Relaxed structures from a DFT study of these cases:
- Ge in place of one Ni atom in the top plane of the ferromagnetic Ni(111) surface
- Ge in place of one Ni atom 2.0 Å below the ferromagnetic Ni(111) surface
- Ge in place of one Ni atom 4.0 Å below the ferromagnetic Ni(111) surface

They can include metastable forms, forms that only their symmetry keeps from distorting, and reference structures, such as a clean host or a free molecule. Many lattices were held, and may come from another functional. Learned potentials proposed many of the starting structures, and made any amorphous part.

A slab (1 Ge and 53 Ni atoms, net moment 29.3 μB), relaxed in rev-vdW-DF2 with the first 18 atoms held:
54
Lattice="7.4071 0 0 -3.7035 6.4147 0 0 0 23.6" pbc="T T F"
Ni 0 1.425 5.5
Ni 2.469 1.425 5.5
Ni 4.938 1.425 5.5
Ni -1.234 3.564 5.5
Ni 1.234 3.564 5.5
Ni 3.703 3.564 5.5
Ni -2.469 5.702 5.5
Ni 0 5.702 5.5
Ni 2.469 5.702 5.5
Ni 1.234 0.713 7.516
Ni 3.704 0.713 7.516
Ni 6.172 0.713 7.516
Ni 0 2.851 7.516
Ni 2.469 2.851 7.516
Ni 4.938 2.851 7.516
Ni -1.234 4.989 7.516
Ni 1.234 4.989 7.516
Ni 3.704 4.989 7.516
Ni 0 0.002 9.531
Ni 2.469 0 9.531
Ni 4.937 0.002 9.531
Ni -1.235 2.139 9.534
Ni 1.233 2.138 9.531
Ni 3.704 2.138 9.531
Ni -2.468 4.276 9.531
Ni -0.001 4.276 9.531
Ni 2.469 4.277 9.527
Ni 2.469 1.428 11.547
Ni 1.237 3.566 11.541
Ni 3.7 3.566 11.541
Ni -2.471 5.702 11.547
Ni 0.001 5.702 11.547
Ni 2.468 5.699 11.541
Ni 0 1.426 11.551
Ni 4.937 1.426 11.551
Ni -1.235 3.565 11.551
Ni 1.236 0.713 13.562
Ni 3.7 0.713 13.562
Ni 6.171 0.716 13.56
Ni -0.002 2.852 13.56
Ni 2.468 2.854 13.563
Ni 4.939 2.851 13.56
Ni -1.235 4.993 13.562
Ni 1.235 4.989 13.563
Ni 3.701 4.989 13.563
Ni 2.468 0.002 15.557
Ni 1.242 2.137 15.565
Ni 3.694 2.137 15.565
Ni -2.472 4.287 15.565
Ni 0 4.287 15.565
Ni 2.468 4.278 15.552
Ni -3.698 6.411 15.564
Ni 1.226 6.411 15.565
Ge -1.236 2.141 15.704

A slab (1 Ge and 53 Ni atoms, net moment 29.4 μB), relaxed in rev-vdW-DF2 with the first 18 atoms held:
54
Lattice="7.4071 0 0 -3.7035 6.4147 0 0 0 23.6" pbc="T T F"
Ni 0 1.425 5.5
Ni 2.469 1.425 5.5
Ni 4.938 1.425 5.5
Ni -1.234 3.564 5.5
Ni 1.234 3.564 5.5
Ni 3.703 3.564 5.5
Ni -2.469 5.702 5.5
Ni 0 5.702 5.5
Ni 2.469 5.702 5.5
Ni 1.234 0.713 7.516
Ni 3.704 0.713 7.516
Ni 6.172 0.713 7.516
Ni 0 2.851 7.516
Ni 2.469 2.851 7.516
Ni 4.938 2.851 7.516
Ni -1.234 4.989 7.516
Ni 1.234 4.989 7.516
Ni 3.704 4.989 7.516
Ni 0 0 9.531
Ni 2.469 0.001 9.533
Ni 4.938 0 9.531
Ni -1.235 2.139 9.531
Ni 1.237 2.14 9.528
Ni 3.701 2.14 9.528
Ni 0.001 4.276 9.532
Ni 2.469 4.274 9.528
Ni 4.937 4.276 9.533
Ni 0.006 1.43 11.54
Ni 4.93 1.43 11.539
Ni 2.468 5.694 11.54
Ni 2.468 1.429 11.55
Ni -1.235 3.569 11.55
Ni 1.236 3.563 11.55
Ni 3.7 3.563 11.55
Ni -2.465 5.7 11.55
Ni -0.005 5.7 11.55
Ni 1.241 0.713 13.572
Ni 3.695 0.713 13.572
Ge 6.171 0.714 13.582
Ni 0.002 2.859 13.572
Ni 2.468 2.852 13.571
Ni 4.933 2.859 13.572
Ni -1.236 4.99 13.573
Ni 1.229 4.984 13.572
Ni 3.706 4.984 13.572
Ni -1.236 2.142 15.596
Ni 1.236 2.14 15.573
Ni 3.7 2.14 15.573
Ni -2.467 4.279 15.566
Ni -0.004 4.279 15.567
Ni 2.468 4.274 15.573
Ni -3.702 6.414 15.596
Ni -1.235 6.412 15.566
Ni 1.231 6.414 15.596

A slab (1 Ge and 53 Ni atoms, net moment 29.5 μB), relaxed in rev-vdW-DF2 with the first 18 atoms held:
54
Lattice="7.4071 0 0 -3.7035 6.4147 0 0 0 23.6" pbc="T T F"
Ni 0 1.425 5.5
Ni 2.469 1.425 5.5
Ni 4.938 1.425 5.5
Ni -1.234 3.564 5.5
Ni 1.234 3.564 5.5
Ni 3.703 3.564 5.5
Ni -2.469 5.702 5.5
Ni 0 5.702 5.5
Ni 2.469 5.702 5.5
Ni 1.234 0.713 7.516
Ni 3.704 0.713 7.516
Ni 6.172 0.713 7.516
Ni 0 2.851 7.516
Ni 2.469 2.851 7.516
Ni 4.938 2.851 7.516
Ni -1.234 4.989 7.516
Ni 1.234 4.989 7.516
Ni 3.704 4.989 7.516
Ni -1.228 2.143 9.527
Ni 1.234 2.141 9.536
Ni 3.696 2.142 9.527
Ni -2.469 4.283 9.536
Ni 0.002 4.275 9.536
Ni 2.467 4.275 9.536
Ni -3.699 6.412 9.536
Ni -1.24 6.412 9.536
Ni 1.234 6.407 9.527
Ni 0.011 1.426 11.566
Ni 2.457 1.425 11.565
Ge 4.938 1.425 11.566
Ni -1.229 3.574 11.566
Ni 1.234 3.564 11.559
Ni 3.698 3.573 11.565
Ni -2.469 5.702 11.57
Ni -0.006 5.692 11.565
Ni 2.474 5.692 11.566
Ni 1.234 0.709 13.594
Ni 3.696 0.708 13.604
Ni 6.18 0.708 13.605
Ni 0.004 2.854 13.591
Ni 2.464 2.853 13.591
Ni 4.938 2.859 13.604
Ni -1.238 4.991 13.594
Ni 1.234 4.984 13.591
Ni 3.706 4.991 13.594
Ni -1.234 2.139 15.593
Ni 1.235 2.136 15.587
Ni 3.703 2.139 15.593
Ni -2.469 4.283 15.603
Ni -0.002 4.277 15.588
Ni 2.471 4.277 15.587
Ni -3.698 6.411 15.603
Ni -1.24 6.411 15.603
Ni 1.234 6.414 15.593
